Relaxed surfaces of Sr6Cd2As2S5 (R-3m)

Miller indices refer to the conventional cell with roughly a = 4.3 Å, c = 74.8 Å. A slab's termination, or an adsorbate's site, needn't be the most stable one. Unless it was free, the lattice is the bulk crystal's, which may come from another functional.

A (1 0 -1 13) slab (8 As, 8 Cd, 20 S and 24 Sr atoms), relaxed in r2SCAN:
60
Lattice="4.3509 0 0 -2.1754 29.6868 0 0 0 26.9598" pbc="T T F"
Cd 0 11.281 8.002
As 2.175 12.761 7.969
Sr 0 15.067 8.327
S 2.175 17.168 8.507
Sr 0 19.269 8.727
S 2.175 21.374 8.778
As 0 8.737 8.869
Sr 0 23.474 8.904
S 2.175 25.588 8.897
S 0 0.128 8.989
Sr 0 27.695 9.002
Sr 2.175 2.231 9.096
S 0 4.355 9.08
Sr 2.175 6.434 9.126
Cd 2.175 10.02 9.755
Cd 2.175 13.214 10.647
As 0 14.681 11.399
Sr 2.175 16.975 11.508
S 0 19.119 11.691
Sr 2.175 21.24 11.779
S 0 23.371 11.861
Sr 2.175 25.498 11.894
Sr 0 0.063 11.989
S 2.175 2.191 12.046
S 0 27.625 11.955
Sr 0 4.321 12.082
S 2.175 6.456 12.121
Sr 0 8.585 12.23
As 2.175 10.873 12.29
Cd 0 12.326 12.91
Cd 0 15.288 14.05
As 2.175 16.741 14.67
Sr 0 19.03 14.73
S 2.175 21.159 14.839
Sr 0 23.293 14.878
S 2.175 25.424 14.914
Sr 0 27.552 14.971
S 2.175 29.676 15.005
Sr 2.175 2.116 15.065
S 0 4.243 15.099
Sr 2.175 6.374 15.181
S 0 8.495 15.269
Sr 2.175 10.639 15.451
As 0 12.934 15.561
Cd 2.175 14.4 16.313
Cd 2.175 17.595 17.205
Sr 2.175 21.18 17.834
S 0 23.259 17.879
Sr 2.175 25.383 17.864
S 0 27.486 17.971
Sr 2.175 29.606 17.958
S 2.175 2.026 18.063
Sr 0 4.14 18.056
As 0 18.878 18.091
S 2.175 6.24 18.181
Sr 0 8.345 18.233
S 2.175 10.447 18.453
Sr 0 12.548 18.632
As 2.175 14.853 18.99
Cd 0 16.333 18.957

A (0001) slab (2 As, 2 Cd, 5 S and 6 Sr atoms), relaxed in r2SCAN:
15
Lattice="4.3509 0 0 -2.1754 3.768 0 0 0 38.2474" pbc="T T F"
Cd 0 0 7.897
As 0 2.512 8.543
Sr 2.175 1.256 10.527
S 0 0 12.245
Sr 0 2.512 13.963
S 2.175 1.256 15.683
Sr 0 0 17.404
S 0 2.512 19.124
Sr 2.175 1.256 20.844
S 0 0 22.564
Sr 0 2.512 24.284
S 2.175 1.256 26.003
Sr 0 0 27.72
As 0 2.512 29.704
Cd 2.175 1.256 30.35

A (1 0 -1 16) slab (8 As, 8 Cd, 20 S and 24 Sr atoms), relaxed in r2SCAN with the first 30 atoms held:
60
Lattice="4.3509 0 0 0 31.9147 0 0 0 25.7068" pbc="T T F"
As 2.175 10.536 10.627
Sr 0 8.262 10.854
S 2.175 6.137 10.96
Cd 0 12.038 11.027
Sr 0 4.009 11.067
S 2.175 1.882 11.175
Sr 0 31.67 11.282
S 2.175 29.542 11.39
Sr 0 27.415 11.497
S 2.175 25.287 11.605
Sr 0 23.16 11.712
Cd 0 15.131 11.753
S 2.175 21.033 11.82
Sr 0 18.907 11.926
As 2.175 16.633 12.152
As 0 12.909 13.554
Sr 2.175 10.635 13.781
S 0 8.509 13.887
Sr 2.175 6.382 13.994
Cd 2.175 14.411 13.954
S 0 4.255 14.102
Sr 2.175 2.127 14.209
S 0 0 14.317
Sr 2.175 29.787 14.425
S 0 27.66 14.532
Sr 2.175 25.533 14.64
Cd 2.175 17.504 14.68
S 0 23.406 14.747
Sr 2.175 21.28 14.853
As 0 19.006 15.08
As 0 8.034 7.609
Sr 2.175 5.815 7.945
S 0 3.72 8.086
Sr 2.175 1.655 8.235
Cd 2.175 9.271 8.158
S 0 31.446 8.29
S 0 27.219 8.499
Sr 2.175 29.361 8.45
S 0 22.969 8.712
Sr 2.175 25.135 8.666
S 0 18.712 8.935
Sr 2.175 20.899 8.873
Sr 2.175 16.653 9.043
Cd 2.175 12.839 9.125
As 0 14.3 9.081
As 2.175 15.242 16.626
Cd 0 16.703 16.582
Sr 0 12.889 16.663
Sr 0 8.643 16.834
S 2.175 10.83 16.772
Sr 0 4.407 17.041
S 2.175 6.573 16.994
S 2.175 2.323 17.208
Sr 0 0.181 17.257
S 2.175 30.011 17.417
Cd 0 20.271 17.549
Sr 0 27.887 17.472
S 2.175 25.822 17.621
Sr 0 23.727 17.761
As 2.175 21.509 18.098

A (1 0 -1 10) slab (16 As, 16 Cd, 40 S and 48 Sr atoms), relaxed in r2SCAN:
120
Lattice="8.7018 0 0 0 27.7931 0 0 0 28.8451" pbc="T T F"
S 0 0.495 7.82
Sr 1.98 2.396 8.233
Sr 6.722 2.396 8.233
S 4.351 4.254 8.409
S 0 4.469 8.529
Cd 0 15.396 8.681
Cd 4.351 15.394 8.68
As 2.176 16.859 8.819
As 6.526 16.859 8.819
Sr 2.199 6.432 8.855
Sr 6.503 6.432 8.855
S 0 8.476 9.059
S 4.351 8.47 9.079
Sr 2.173 10.528 9.335
Sr 6.529 10.528 9.335
As 0 12.797 9.319
As 4.351 12.794 9.319
Sr 0 19.101 9.418
Sr 4.351 19.101 9.417
S 2.171 21.149 9.824
S 6.531 21.149 9.824
Sr 0 23.222 10.245
Cd 2.175 13.994 10.327
Cd 6.527 13.994 10.327
Sr 4.351 23.197 10.264
S 2.21 25.263 10.57
S 6.492 25.263 10.57
Sr 0 27.335 10.557
Sr 4.351 27.276 10.962
S 2.223 1.708 11.079
S 6.478 1.708 11.079
Sr 4.351 3.821 11.424
Sr 0 3.839 11.487
Cd 2.175 17.026 11.534
Cd 6.526 17.026 11.534
S 2.181 5.939 11.758
S 6.52 5.939 11.758
Sr 0 8.067 12.033
Sr 4.351 8.063 12.077
S 2.177 10.168 12.305
S 6.525 10.168 12.305
As 0 18.391 12.435
As 4.351 18.393 12.434
Sr 0 12.272 12.646
Sr 4.351 12.275 12.641
Sr 2.176 20.657 12.787
Sr 6.526 20.657 12.787
As 2.176 14.531 12.942
As 6.526 14.531 12.942
S 0 22.754 13.196
S 4.351 22.757 13.208
Sr 2.155 24.857 13.507
Sr 6.547 24.857 13.507
Cd 0 15.903 13.709
Cd 4.351 15.904 13.708
S 0 26.989 13.782
S 4.351 26.979 13.849
Sr 2.154 1.279 14.087
Sr 6.548 1.279 14.087
S 0 3.41 14.43
S 4.351 3.401 14.415
Sr 2.197 5.532 14.758
Sr 6.505 5.532 14.758
S 0 7.625 14.996
S 4.351 7.615 15.063
Cd 0 18.701 15.137
Cd 4.351 18.701 15.136
Sr 2.196 9.748 15.338
Sr 6.505 9.748 15.338
S 0 11.848 15.637
S 4.351 11.85 15.649
As 2.175 20.074 15.903
As 6.527 20.074 15.903
Sr 2.175 13.948 16.058
Sr 6.527 13.948 16.058
Sr 0 22.329 16.204
Sr 4.351 22.333 16.199
As 0 16.212 16.411
As 4.351 16.213 16.41
S 2.174 24.436 16.54
S 6.527 24.436 16.54
Sr 0 26.541 16.768
Sr 4.351 26.538 16.813
S 2.17 0.872 17.087
S 6.532 0.872 17.087
Cd 2.176 17.578 17.311
Cd 6.526 17.578 17.311
Sr 0 2.99 17.421
Sr 4.351 2.972 17.358
S 2.127 5.103 17.766
S 6.574 5.103 17.766
Sr 0 7.328 17.884
Sr 4.351 7.27 18.289
S 2.141 9.342 18.275
S 6.561 9.342 18.275
Cd 2.176 20.61 18.519
Cd 6.526 20.61 18.519
Sr 0 11.407 18.581
Sr 4.351 11.382 18.6
S 2.18 13.455 19.021
S 6.521 13.455 19.021
Sr 0 15.503 19.428
Sr 4.351 15.503 19.428
As 0 21.81 19.526
As 4.351 21.807 19.526
Sr 2.178 24.077 19.51
Sr 6.524 24.077 19.51
S 0 26.134 19.767
S 4.351 26.128 19.786
Sr 2.152 0.38 19.99
Sr 6.549 0.38 19.99
As 2.175 17.746 20.026
As 6.527 17.746 20.026
Cd 0 19.211 20.165
Cd 4.351 19.208 20.165
S 4.351 2.342 20.316
S 0 2.558 20.436
Sr 2.371 4.415 20.612
Sr 6.33 4.415 20.612
S 4.351 6.317 21.025
